Relaxed structures from a DFT study of the reaction O-H* + ZrCp(NMe2)3 → O-Zr(C5H5)(NMe2)2* + HNMe2 (first ligand exchange) on hydroxylated wurtzite ZnO(0001), with 5.6 bridging OH per nm²

They can include metastable forms and reference structures, such as a clean host or a free molecule. Learned potentials proposed many of the starting structures, and made any amorphous part.

A slab (C11H35N3O54Zn48Zr), relaxed in r2SCAN+rVV10 with the first 54 atoms held:
152
Lattice="11.174 0 0 -5.587 9.677 0 0 0 30" pbc="T T F"
H 0.863 1.576 6
H 6.45 1.576 6
H 0.863 4.802 6
H 6.45 4.801 6
H 0.863 8.027 6
H 6.45 8.027 6
O 0.86 1.577 6.964
O 6.447 1.577 6.964
O 3.672 3.197 6.997
O 9.259 3.197 6.997
O 0.86 4.803 6.964
O 6.447 4.803 6.964
O -1.915 6.423 6.997
O 3.672 6.423 6.997
O 0.86 8.028 6.964
O 6.447 8.029 6.964
O -1.915 9.648 6.997
O 3.672 9.649 6.997
Zn 4.475 1.585 7.592
Zn 10.062 1.585 7.592
Zn 1.898 3.19 7.625
Zn 7.486 3.19 7.625
Zn -1.112 4.81 7.592
Zn 4.475 4.81 7.592
Zn -3.689 6.416 7.625
Zn 1.899 6.416 7.625
Zn -1.112 8.036 7.592
Zn 4.475 8.036 7.592
Zn -3.689 9.642 7.625
Zn 1.898 9.642 7.625
O 4.606 1.587 9.586
O 10.193 1.587 9.586
O 1.751 3.179 9.559
O 7.339 3.179 9.559
O -0.981 4.812 9.586
O 4.606 4.812 9.586
O 1.752 6.405 9.559
O 7.339 6.405 9.559
O -0.981 8.038 9.586
O 4.606 8.038 9.586
O -3.836 9.63 9.559
O 1.751 9.63 9.559
Zn 3.638 3.2 10.166
Zn 9.225 3.2 10.166
Zn -1.949 6.425 10.166
Zn 3.638 6.425 10.166
Zn -1.949 9.651 10.166
Zn 3.638 9.651 10.166
Zn 0.864 1.565 10.272
Zn 6.451 1.565 10.272
Zn 0.864 4.791 10.272
Zn 6.451 4.79 10.272
Zn 0.864 8.016 10.272
Zn 6.451 8.016 10.272
O 3.59 3.17 12.128
O 9.179 3.212 12.129
O 3.575 6.4 12.144
O -1.967 6.461 12.124
O -1.974 9.603 12.121
O 3.585 9.658 12.14
O 0.864 1.568 12.228
O 6.489 1.601 12.234
O 0.906 4.779 12.238
O 6.452 4.819 12.23
O 0.916 8.024 12.24
O 6.411 8.018 12.2
Zn 4.562 1.554 12.666
Zn 10.126 1.593 12.716
Zn -1.02 4.83 12.665
Zn 4.537 4.789 12.712
Zn 4.517 8.026 12.73
Zn -0.979 8.036 12.785
Zn 1.795 3.155 12.94
Zn 7.381 3.227 12.928
Zn 7.385 6.45 12.878
Zn -3.803 9.602 12.857
Zn 1.776 6.403 12.981
Zn 1.78 9.651 12.962
O 4.56 1.486 14.581
O -1.027 4.879 14.58
O 10.094 1.652 14.66
O 4.499 4.711 14.653
O 4.418 8.016 14.66
O -0.886 8.052 14.726
O 7.411 6.51 14.839
O -3.811 9.537 14.809
O 7.359 0.073 14.969
O 1.803 3.055 14.979
O 7.386 3.335 14.963
O 1.755 6.323 15.01
Zn -1.881 6.47 15.334
Zn -1.938 9.597 15.321
Zn 9.282 0.007 15.374
Zn 0.735 1.417 15.405
Zn 6.328 1.708 15.411
Zn 3.739 3.072 15.378
Zn -1.86 3.293 15.367
Zn 0.722 4.676 15.445
Zn 6.315 4.968 15.403
Zn 3.678 6.353 15.386
Zn 6.218 8.015 15.592
Zn 0.827 8.044 15.696
O 10.921 0.045 16.638
O 5.303 6.308 16.618
O 5.101 2.597 16.829
O -0.513 3.718 16.827
O -1.021 6.438 17.109
H -3.131 7.996 17.127
O 4.119 0.007 17.218
H 4.49 0.902 17.339
H -0.971 5.498 17.358
H -0.287 3.134 17.557
H 5.353 3.157 17.57
H 5.483 6.364 17.572
H 2.739 9.582 17.569
H 5.444 9.56 17.586
H 2.99 7.217 17.721
N 1.102 8.214 17.689
H 6.721 0.651 17.805
H 1.564 6.157 17.816
C 1.971 7.119 18.135
C -3.462 7.8 18.144
C 1.756 9.467 18.065
H 7.725 5.563 18.267
Zr -1.036 8.055 18.627
C 7.379 6.51 18.665
H 1.605 0.17 18.895
H 0.187 5.075 19.044
C -4.071 8.774 19.001
H 1.948 9.512 19.143
H 3.647 1.347 19.243
H 2.078 7.1 19.228
C 6.6 6.696 19.805
H 5.154 1.968 19.954
H -1.195 4.491 19.991
C -0.37 5.223 19.971
C 6.437 8.091 20.016
C 4.359 1.207 20.057
N -0.857 6.578 20.091
N -0.686 9.542 20.064
H 6.248 5.916 20.467
H 0.303 4.964 20.803
H 5.933 8.543 20.858
H 3.835 1.428 20.999
H 6.605 0.474 21.163
H 0.662 8.41 21.213
C 0.209 9.402 21.195
C -1.519 6.731 21.375
H -2.348 6.015 21.473
H -1.94 7.731 21.479
H -0.825 6.552 22.211
H -0.317 9.554 22.15

A slab (C11H35N3O54Zn48Zr), relaxed in r2SCAN+rVV10 with the first 54 atoms held:
152
Lattice="11.174 0 0 -5.587 9.677 0 0 0 30" pbc="T T F"
H 0.863 1.576 6
H 6.45 1.576 6
H 0.863 4.802 6
H 6.45 4.802 6
H 0.863 8.027 6
H 6.45 8.027 6
O 0.86 1.577 6.964
O 6.447 1.577 6.964
O 3.672 3.197 6.997
O 9.259 3.197 6.997
O 0.86 4.803 6.964
O 6.447 4.803 6.964
O -1.915 6.423 6.997
O 3.672 6.423 6.997
O 0.86 8.028 6.964
O 6.447 8.029 6.964
O -1.915 9.648 6.997
O 3.672 9.648 6.997
Zn 4.475 1.585 7.592
Zn 10.062 1.585 7.592
Zn 1.898 3.19 7.626
Zn 7.486 3.19 7.626
Zn -1.112 4.81 7.592
Zn 4.475 4.81 7.592
Zn -3.688 6.416 7.626
Zn 1.898 6.416 7.626
Zn -1.112 8.036 7.592
Zn 4.475 8.036 7.592
Zn -3.688 9.642 7.626
Zn 1.898 9.642 7.626
O 4.606 1.587 9.586
O 10.193 1.587 9.586
O 1.752 3.179 9.559
O 7.339 3.179 9.559
O -0.981 4.812 9.586
O 4.606 4.812 9.586
O 1.752 6.405 9.559
O 7.339 6.405 9.559
O -0.981 8.038 9.586
O 4.606 8.038 9.586
O -3.836 9.63 9.559
O 1.752 9.63 9.559
Zn 3.638 3.2 10.166
Zn 9.225 3.2 10.166
Zn -1.949 6.425 10.166
Zn 3.638 6.425 10.166
Zn -1.949 9.651 10.166
Zn 3.638 9.651 10.166
Zn 0.864 1.565 10.272
Zn 6.451 1.565 10.272
Zn 0.864 4.791 10.272
Zn 6.451 4.79 10.272
Zn 0.864 8.016 10.272
Zn 6.451 8.016 10.272
O 3.578 3.197 12.129
O 9.166 3.191 12.128
O -2.007 6.412 12.126
O 3.582 6.417 12.126
O 3.585 9.645 12.123
O -2.008 9.652 12.126
O 0.889 1.577 12.232
O 6.472 1.575 12.23
O 0.885 4.799 12.23
O 6.474 4.798 12.233
O 0.889 8.024 12.226
O 6.477 8.026 12.233
Zn 4.556 1.587 12.678
Zn 10.145 1.581 12.677
Zn -1.03 4.801 12.682
Zn 4.557 4.806 12.681
Zn -1.032 8.033 12.653
Zn 4.556 8.031 12.67
Zn 1.784 9.638 12.949
Zn 1.779 3.19 12.966
Zn 7.367 3.185 12.961
Zn 1.78 6.411 12.956
Zn 7.367 6.411 12.96
Zn -3.808 9.641 12.961
O 4.533 1.597 14.607
O 10.124 1.577 14.601
O -1.055 4.794 14.609
O 4.537 4.809 14.608
O -1.066 8.037 14.571
O 4.53 8.03 14.596
O 1.806 9.638 14.949
O 1.793 3.195 14.978
O 7.381 3.181 14.974
O 1.797 6.412 14.96
O 7.383 6.412 14.973
O -3.79 9.64 14.976
Zn 3.709 3.203 15.32
Zn 9.299 3.182 15.315
Zn -1.863 6.423 15.293
Zn 3.71 6.421 15.307
Zn -1.865 9.649 15.288
Zn 3.711 9.643 15.313
Zn 6.251 8.026 15.547
Zn 0.671 1.579 15.58
Zn 6.266 1.565 15.564
Zn 0.671 4.812 15.582
Zn 6.264 4.797 15.571
Zn 0.665 8.03 15.551
O -0.319 3.183 16.711
O 5.271 3.205 16.718
O -0.3 6.45 16.673
O 5.27 6.43 16.71
O -0.295 9.642 16.653
O 5.254 9.642 16.694
H -3.371 8.898 17.548
H -0.567 6.548 17.599
H -0.326 9.524 17.612
H -0.444 3.12 17.662
H 5.165 3.267 17.671
H 5.107 6.448 17.657
H 5.169 9.647 17.652
H -2.369 5.104 17.799
H -3.382 6.54 17.995
H 1.853 8.536 18.165
H 3.659 1.318 18.328
C -2.797 5.798 18.54
H 6.82 1.179 18.647
C -3.298 9.265 18.563
C 3.044 0.707 18.975
H -0.346 4.84 19.138
H 1.107 7.22 19.075
H 7.685 5.209 19.165
C 1.451 8.255 19.153
N -1.752 6.414 19.34
C 6.439 0.836 19.622
N 0.375 9.146 19.559
H 6.583 7.858 19.712
C -3.949 8.727 19.701
H 5.643 1.515 19.931
C -0.903 5.378 19.92
H 2.284 8.285 19.871
Zr -1.457 8.334 20.109
H 7.263 0.934 20.345
C 2.876 0.853 20.372
H -1.499 4.638 20.475
H -0.178 5.806 20.617
C -3.584 9.508 20.821
H 3.333 1.608 20.997
H -3.902 9.35 21.841
N -1.047 7.91 22.087
H -2.732 6.656 22.159
H 0.653 9.095 22.368
C -1.991 7.105 22.83
C -0.059 8.511 22.953
H -1.489 6.281 23.359
H 0.504 7.746 23.509
H -2.536 7.692 23.587
H -0.516 9.178 23.702

A slab (H12O54Zn48), relaxed in r2SCAN+rVV10 with the first 54 atoms held:
114
Lattice="11.174 0 0 -5.587 9.677 0 0 0 30" pbc="T T F"
H 0.863 1.576 6
H 6.45 1.576 6
H 0.863 4.802 6
H 6.45 4.802 6
H 0.863 8.027 6
H 6.45 8.027 6
O 0.86 1.577 6.964
O 6.447 1.577 6.964
O 3.672 3.197 6.997
O 9.259 3.197 6.997
O 0.86 4.803 6.964
O 6.447 4.803 6.964
O -1.915 6.423 6.997
O 3.672 6.423 6.997
O 0.86 8.028 6.964
O 6.447 8.029 6.964
O -1.915 9.648 6.997
O 3.672 9.648 6.997
Zn 4.475 1.585 7.592
Zn 10.062 1.585 7.592
Zn 1.898 3.19 7.626
Zn 7.486 3.19 7.626
Zn -1.112 4.81 7.592
Zn 4.475 4.81 7.592
Zn -3.688 6.416 7.626
Zn 1.898 6.416 7.626
Zn -1.112 8.036 7.592
Zn 4.475 8.036 7.592
Zn -3.688 9.642 7.626
Zn 1.898 9.642 7.626
O 4.606 1.587 9.586
O 10.193 1.587 9.586
O 1.752 3.179 9.559
O 7.339 3.179 9.559
O -0.981 4.812 9.586
O 4.606 4.812 9.586
O 1.752 6.405 9.559
O 7.339 6.405 9.559
O -0.981 8.038 9.586
O 4.606 8.038 9.586
O -3.836 9.63 9.559
O 1.752 9.63 9.559
Zn 3.638 3.2 10.166
Zn 9.225 3.2 10.166
Zn -1.949 6.425 10.166
Zn 3.638 6.425 10.166
Zn -1.949 9.651 10.166
Zn 3.638 9.651 10.166
Zn 0.864 1.565 10.272
Zn 6.451 1.565 10.272
Zn 0.864 4.791 10.272
Zn 6.451 4.79 10.272
Zn 0.864 8.016 10.272
Zn 6.451 8.016 10.272
O 3.576 3.168 12.114
O 9.173 3.184 12.131
O -2.001 6.405 12.12
O 3.581 6.398 12.131
O -1.994 9.626 12.103
O 3.575 9.62 12.146
O 0.868 1.603 12.225
O 6.493 1.582 12.237
O 0.893 4.812 12.231
O 6.469 4.822 12.237
O 0.903 8.03 12.231
O 6.454 8.051 12.24
Zn 4.561 1.564 12.659
Zn 10.132 1.562 12.693
Zn -1.019 4.797 12.682
Zn 4.539 4.778 12.68
Zn -1.016 8.022 12.667
Zn 4.534 8.004 12.712
Zn 1.802 0.006 12.901
Zn 7.372 3.208 12.94
Zn 7.379 6.444 12.92
Zn 1.788 3.204 12.969
Zn 1.783 6.419 12.989
Zn 1.77 9.636 12.99
O 4.55 1.48 14.561
O 10.08 1.518 14.625
O 4.526 4.674 14.597
O -1.061 4.767 14.605
O -1.059 7.977 14.57
O 4.518 7.925 14.661
O 1.82 0.052 14.891
O 1.805 3.197 14.964
O 7.371 3.272 14.979
O 1.806 6.417 14.987
O 7.374 6.51 14.962
O 1.764 9.661 15.033
Zn 9.302 3.161 15.322
Zn -1.862 6.39 15.313
Zn 3.696 9.568 15.34
Zn 3.721 3.063 15.374
Zn 6.287 4.898 15.433
Zn 3.711 6.28 15.388
Zn 6.325 8.159 15.377
Zn -1.866 9.582 15.361
Zn 6.279 1.636 15.471
Zn 0.671 1.602 15.551
Zn 0.682 4.794 15.588
Zn 0.619 8.012 15.639
O -0.313 3.12 16.691
O -0.322 6.322 16.686
O 5.325 9.518 16.675
O 5.053 2.599 16.834
O 5.081 5.801 16.832
O -0.607 9.243 16.851
H 5.142 0.341 17.402
H 5.29 3.327 17.418
H 5.368 6.416 17.512
H -0.418 3.113 17.646
H -0.447 6.496 17.623
H 5.268 9.495 17.634

A slab (C9H28N2O54Zn48Zr), relaxed in r2SCAN+rVV10 with the first 54 atoms held:
142
Lattice="11.174 0 0 -5.587 9.677 0 0 0 30" pbc="T T F"
H 0.863 1.576 6
H 6.45 1.576 6
H 0.863 4.802 6
H 6.45 4.801 6
H 0.863 8.027 6
H 6.45 8.027 6
O 0.86 1.577 6.964
O 6.447 1.577 6.964
O 3.672 3.197 6.997
O 9.259 3.197 6.997
O 0.86 4.803 6.964
O 6.447 4.803 6.964
O -1.915 6.423 6.997
O 3.672 6.423 6.997
O 0.86 8.028 6.964
O 6.447 8.029 6.964
O -1.915 9.648 6.997
O 3.672 9.649 6.997
Zn 4.475 1.585 7.592
Zn 10.062 1.585 7.592
Zn 1.898 3.19 7.625
Zn 7.486 3.19 7.625
Zn -1.112 4.81 7.592
Zn 4.475 4.81 7.592
Zn -3.689 6.416 7.625
Zn 1.899 6.416 7.625
Zn -1.112 8.036 7.592
Zn 4.475 8.036 7.592
Zn -3.689 9.642 7.625
Zn 1.898 9.642 7.625
O 4.606 1.587 9.586
O 10.193 1.587 9.586
O 1.751 3.179 9.559
O 7.339 3.179 9.559
O -0.981 4.812 9.586
O 4.606 4.812 9.586
O 1.752 6.405 9.559
O 7.339 6.405 9.559
O -0.981 8.038 9.586
O 4.606 8.038 9.586
O -3.836 9.63 9.559
O 1.751 9.63 9.559
Zn 3.638 3.2 10.166
Zn 9.225 3.2 10.166
Zn -1.949 6.425 10.166
Zn 3.638 6.425 10.166
Zn -1.949 9.651 10.166
Zn 3.638 9.651 10.166
Zn 0.864 1.565 10.272
Zn 6.451 1.565 10.272
Zn 0.864 4.791 10.272
Zn 6.451 4.79 10.272
Zn 0.864 8.016 10.272
Zn 6.451 8.016 10.272
O 9.193 0.011 12.129
O 9.201 3.243 12.112
O -1.944 6.405 12.147
O 3.625 6.434 12.127
O -1.981 9.594 12.145
O 0.895 1.564 12.243
O 6.41 1.581 12.226
O 3.591 3.141 12.169
O 0.902 4.775 12.234
O 6.418 4.829 12.187
O 6.45 8.031 12.217
O 0.893 8.053 12.234
Zn 10.149 1.63 12.7
Zn 4.53 4.786 12.709
Zn 4.548 8.066 12.719
Zn 4.518 1.518 12.801
Zn 7.365 3.222 12.796
Zn -0.992 4.804 12.802
Zn 7.384 6.407 12.848
Zn -1.008 8.015 12.791
Zn 7.388 0.006 12.899
Zn 1.801 6.412 12.867
Zn -3.786 9.613 12.932
Zn 1.782 3.173 12.989
O 10.12 1.769 14.619
O 4.465 4.762 14.644
O 7.304 3.298 14.723
O -0.929 7.946 14.741
O 4.497 8.156 14.66
O 4.471 1.376 14.781
O -0.917 4.8 14.751
O 1.871 6.442 14.832
O 7.372 6.382 14.801
O 7.41 0.142 14.905
O -3.815 9.539 14.924
O 1.783 3.121 15.037
Zn 6.327 1.733 15.34
Zn 3.756 6.459 15.306
Zn 9.317 0.132 15.393
Zn 0.717 1.473 15.437
Zn 3.731 3.107 15.36
Zn 9.17 3.275 15.398
Zn -1.935 6.372 15.35
Zn 6.305 7.942 15.437
Zn 0.941 8.104 15.402
Zn 6.272 4.831 15.504
Zn 0.853 4.895 15.582
Zn -1.921 9.414 15.6
O 5.379 6.475 16.618
O 5.433 3.151 16.657
O 10.76 0.386 16.783
O 8.771 3.569 17.267
O -1.81 6.093 17.306
O 0.973 8.131 17.304
H 7.841 3.373 17.422
H 3.034 4.651 17.396
H -2.063 5.116 17.409
H 10.482 0.84 17.585
H 5.302 3.049 17.604
H 1.174 3.057 17.648
N 0.965 5.18 17.601
H 2.681 6.401 17.575
H 5.286 6.564 17.571
H -3.549 7.71 17.592
N -1.846 8.949 17.604
H -3.933 9.449 17.674
H 3.537 1.392 17.842
C 2.383 5.397 17.892
H 5.19 0.744 18.005
H -0.461 3.662 18.02
C -3.233 8.673 18.005
C 0.604 3.862 18.146
C 4.136 0.545 18.219
Zr -0.307 7.145 18.249
H 2.597 5.314 18.968
H -3.337 8.597 19.097
H 0.847 3.777 19.214
H 4.002 0.537 19.309
H 2.171 7.445 20.251
H 0.442 9.475 20.319
C 1.105 7.362 20.394
C 0.193 8.431 20.428
C 0.371 6.16 20.54
H 0.789 5.167 20.575
C -1.107 7.891 20.596
C -0.995 6.486 20.681
H -2.021 8.457 20.68
H -1.809 5.786 20.797

A slab (C9H28N2O54Zn48Zr), relaxed in r2SCAN+rVV10 with the first 54 atoms held:
142
Lattice="11.174 0 0 -5.587 9.677 0 0 0 30" pbc="T T F"
H 0.863 1.576 6
H 6.45 1.576 6
H 0.863 4.802 6
H 6.45 4.802 6
H 0.863 8.027 6
H 6.45 8.027 6
O 0.86 1.577 6.964
O 6.447 1.577 6.964
O 3.672 3.197 6.997
O 9.259 3.197 6.997
O 0.86 4.803 6.964
O 6.447 4.803 6.964
O -1.915 6.423 6.997
O 3.672 6.423 6.997
O 0.86 8.028 6.964
O 6.447 8.029 6.964
O -1.915 9.648 6.997
O 3.672 9.648 6.997
Zn 4.475 1.585 7.592
Zn 10.062 1.585 7.592
Zn 1.898 3.19 7.626
Zn 7.486 3.19 7.626
Zn -1.112 4.81 7.592
Zn 4.475 4.81 7.592
Zn -3.688 6.416 7.626
Zn 1.898 6.416 7.626
Zn -1.112 8.036 7.592
Zn 4.475 8.036 7.592
Zn -3.688 9.642 7.626
Zn 1.898 9.642 7.626
O 4.606 1.587 9.586
O 10.193 1.587 9.586
O 1.752 3.179 9.559
O 7.339 3.179 9.559
O -0.981 4.812 9.586
O 4.606 4.812 9.586
O 1.752 6.405 9.559
O 7.339 6.405 9.559
O -0.981 8.038 9.586
O 4.606 8.038 9.586
O -3.836 9.63 9.559
O 1.752 9.63 9.559
Zn 3.638 3.2 10.166
Zn 9.225 3.2 10.166
Zn -1.949 6.425 10.166
Zn 3.638 6.425 10.166
Zn -1.949 9.651 10.166
Zn 3.638 9.651 10.166
Zn 0.864 1.565 10.272
Zn 6.451 1.565 10.272
Zn 0.864 4.791 10.272
Zn 6.451 4.79 10.272
Zn 0.864 8.016 10.272
Zn 6.451 8.016 10.272
O 3.597 3.161 12.127
O 9.198 3.222 12.117
O 3.587 6.434 12.141
O -2.005 6.466 12.138
O -1.986 9.613 12.127
O 3.602 9.65 12.143
O 0.882 1.541 12.233
O 6.481 1.6 12.231
O 0.904 4.774 12.235
O 6.455 4.817 12.214
O 0.88 8.031 12.242
O 6.44 8.003 12.202
Zn 4.559 1.543 12.688
Zn 10.138 1.6 12.688
Zn 4.544 4.8 12.671
Zn -1.029 4.853 12.654
Zn -1.018 8.04 12.802
Zn 4.568 8.037 12.776
Zn 1.798 3.143 12.916
Zn 7.391 3.235 12.901
Zn 1.778 6.412 12.932
Zn -3.798 9.57 12.917
Zn 1.789 9.651 12.925
Zn 7.346 6.428 12.961
O 4.57 1.477 14.62
O 10.119 1.7 14.627
O 4.464 4.739 14.591
O -1.008 4.937 14.573
O 4.558 8.057 14.705
O -0.964 8.065 14.754
O 7.386 0.065 14.935
O 7.441 3.312 14.893
O 7.333 6.393 14.927
O -3.805 9.507 14.877
O 1.806 3.058 14.966
O 1.752 6.362 14.954
Zn 9.334 0.023 15.306
Zn 3.745 3.097 15.325
Zn -1.832 3.335 15.331
Zn 3.691 6.414 15.281
Zn -1.953 6.471 15.332
Zn 0.746 1.405 15.365
Zn 6.365 1.725 15.357
Zn 0.755 4.693 15.377
Zn -1.948 9.645 15.449
Zn 6.214 4.837 15.538
Zn 0.813 8.067 15.577
Zn 6.402 7.953 15.931
O 5.357 3.085 16.642
O 10.879 0.17 16.674
O 5.123 6.319 16.673
O -0.494 3.839 16.843
O -1.211 6.405 17.197
O 3.977 0.061 17.344
H -0.975 5.464 17.347
H 2.588 9.532 17.438
H -0.193 3.195 17.491
H 7.586 5.526 17.518
H 2.745 7.084 17.512
H 10.76 0.292 17.618
H 5.205 2.85 17.563
H 4.968 6.135 17.601
N 0.925 8.197 17.601
H 6.585 0.62 17.694
H 1.271 6.123 17.763
C 1.761 7.068 18.011
N -3.631 7.604 17.993
C 1.617 9.433 17.955
Zr -1.368 8.162 18.322
C 7.414 6.187 18.372
H 5.586 8.18 18.614
H -4.34 9.448 18.71
H 6.423 5.955 18.783
C -4.531 8.381 18.851
H 1.838 9.498 19.028
H -3.04 5.877 19.144
H 1.967 7.065 19.09
H -4.414 8.164 19.919
H 5.303 0.79 20.261
C -0.673 9.476 20.441
H 1.156 8.217 20.462
C 0.083 8.286 20.523
H 2.727 0.145 20.608
C -2.029 9.135 20.617
C -0.797 7.209 20.752
C -2.103 7.734 20.809
H -0.52 6.17 20.861
H -2.999 7.163 20.99

A slab (C9H28N2O54Zn48Zr), relaxed in r2SCAN+rVV10 with the first 54 atoms held:
142
Lattice="11.174 0 0 -5.587 9.677 0 0 0 30" pbc="T T F"
H 0.863 1.576 6
H 6.45 1.576 6
H 0.863 4.802 6
H 6.45 4.802 6
H 0.863 8.027 6
H 6.45 8.027 6
O 0.86 1.577 6.964
O 6.447 1.577 6.964
O 3.672 3.197 6.997
O 9.259 3.197 6.997
O 0.86 4.803 6.964
O 6.447 4.803 6.964
O -1.915 6.423 6.997
O 3.672 6.423 6.997
O 0.86 8.028 6.964
O 6.447 8.029 6.964
O -1.915 9.648 6.997
O 3.672 9.648 6.997
Zn 4.475 1.585 7.592
Zn 10.062 1.585 7.592
Zn 1.898 3.19 7.626
Zn 7.486 3.19 7.626
Zn -1.112 4.81 7.592
Zn 4.475 4.81 7.592
Zn -3.688 6.416 7.626
Zn 1.898 6.416 7.626
Zn -1.112 8.036 7.592
Zn 4.475 8.036 7.592
Zn -3.688 9.642 7.626
Zn 1.898 9.642 7.626
O 4.606 1.587 9.586
O 10.193 1.587 9.586
O 1.752 3.179 9.559
O 7.339 3.179 9.559
O -0.981 4.812 9.586
O 4.606 4.812 9.586
O 1.752 6.405 9.559
O 7.339 6.405 9.559
O -0.981 8.038 9.586
O 4.606 8.038 9.586
O -3.836 9.63 9.559
O 1.752 9.63 9.559
Zn 3.638 3.2 10.166
Zn 9.225 3.2 10.166
Zn -1.949 6.425 10.166
Zn 3.638 6.425 10.166
Zn -1.949 9.651 10.166
Zn 3.638 9.651 10.166
Zn 0.864 1.565 10.272
Zn 6.451 1.565 10.272
Zn 0.864 4.791 10.272
Zn 6.451 4.79 10.272
Zn 0.864 8.016 10.272
Zn 6.451 8.016 10.272
O 3.602 3.149 12.106
O -1.983 6.437 12.141
O 3.585 6.389 12.128
O -1.972 9.588 12.122
O 3.605 9.635 12.134
O 0.863 1.578 12.209
O 6.491 1.618 12.22
O 9.198 3.235 12.157
O 0.855 4.779 12.245
O 6.474 4.822 12.224
O 0.901 8.026 12.244
O 6.424 8.043 12.226
Zn 4.568 1.54 12.67
Zn 10.133 1.588 12.701
Zn 4.552 4.77 12.67
Zn 4.52 8.002 12.739
Zn -1.041 4.851 12.802
Zn -1.002 8.012 12.797
Zn 1.807 3.163 12.906
Zn 7.386 3.227 12.94
Zn 1.784 6.385 12.932
Zn 7.377 6.45 12.901
Zn -3.79 9.655 12.872
Zn 1.789 9.671 12.905
O 4.588 1.414 14.576
O 10.081 1.592 14.632
O 4.534 4.642 14.579
O 4.429 7.921 14.691
O -0.925 7.97 14.742
O 1.791 0.004 14.841
O -1.077 4.946 14.773
O 7.391 0.092 14.896
O 1.87 3.092 14.881
O 1.783 6.285 14.934
O 7.302 6.532 14.884
O 7.397 3.313 14.978
Zn -1.847 3.237 15.347
Zn 6.329 1.678 15.449
Zn 3.766 3.022 15.361
Zn 0.771 4.651 15.439
Zn 6.287 4.921 15.42
Zn 3.691 6.232 15.406
Zn 6.261 8.153 15.371
Zn -1.906 9.567 15.376
Zn 3.69 9.627 15.368
Zn 0.689 1.558 15.537
Zn 0.917 8.044 15.459
Zn -1.974 6.532 15.563
O -0.183 3.17 16.637
O 5.307 9.589 16.645
O 5.075 2.527 16.843
O 4.999 5.686 16.833
O 1.19 8.245 17.326
O -1.398 9.462 17.251
H 5.311 3.272 17.408
H 6.87 7.096 17.384
H 4.499 0.678 17.47
H 7.808 4.956 17.502
H 2.257 6.256 17.548
H -0.163 3.251 17.596
H 5.155 6.175 17.645
N -2.217 6.752 17.59
H -3.309 8.569 17.618
H 5.221 9.528 17.6
H 1.917 4.505 17.741
H -1.626 4.746 17.835
C -3.429 7.524 17.896
C -2.488 5.38 18.028
C 1.877 5.502 18.236
Zr -0.289 7.844 18.42
N 0.55 5.859 18.677
H -3.655 7.485 18.973
H -2.729 5.33 19.099
H 2.591 5.425 19.077
H 0.017 3.897 19.35
H 5.458 1.181 19.496
C 0.146 4.94 19.711
C 5.339 0.223 19.983
H -2.456 9.662 20.056
H -0.8 5.227 20.172
H 1.853 9.23 20.284
C -1.477 9.268 20.282
C 0.796 9.044 20.398
H 0.899 4.87 20.514
C 0.212 7.881 20.946
C -1.195 8.022 20.88
H -1.924 7.302 21.226
H 0.748 7.037 21.35
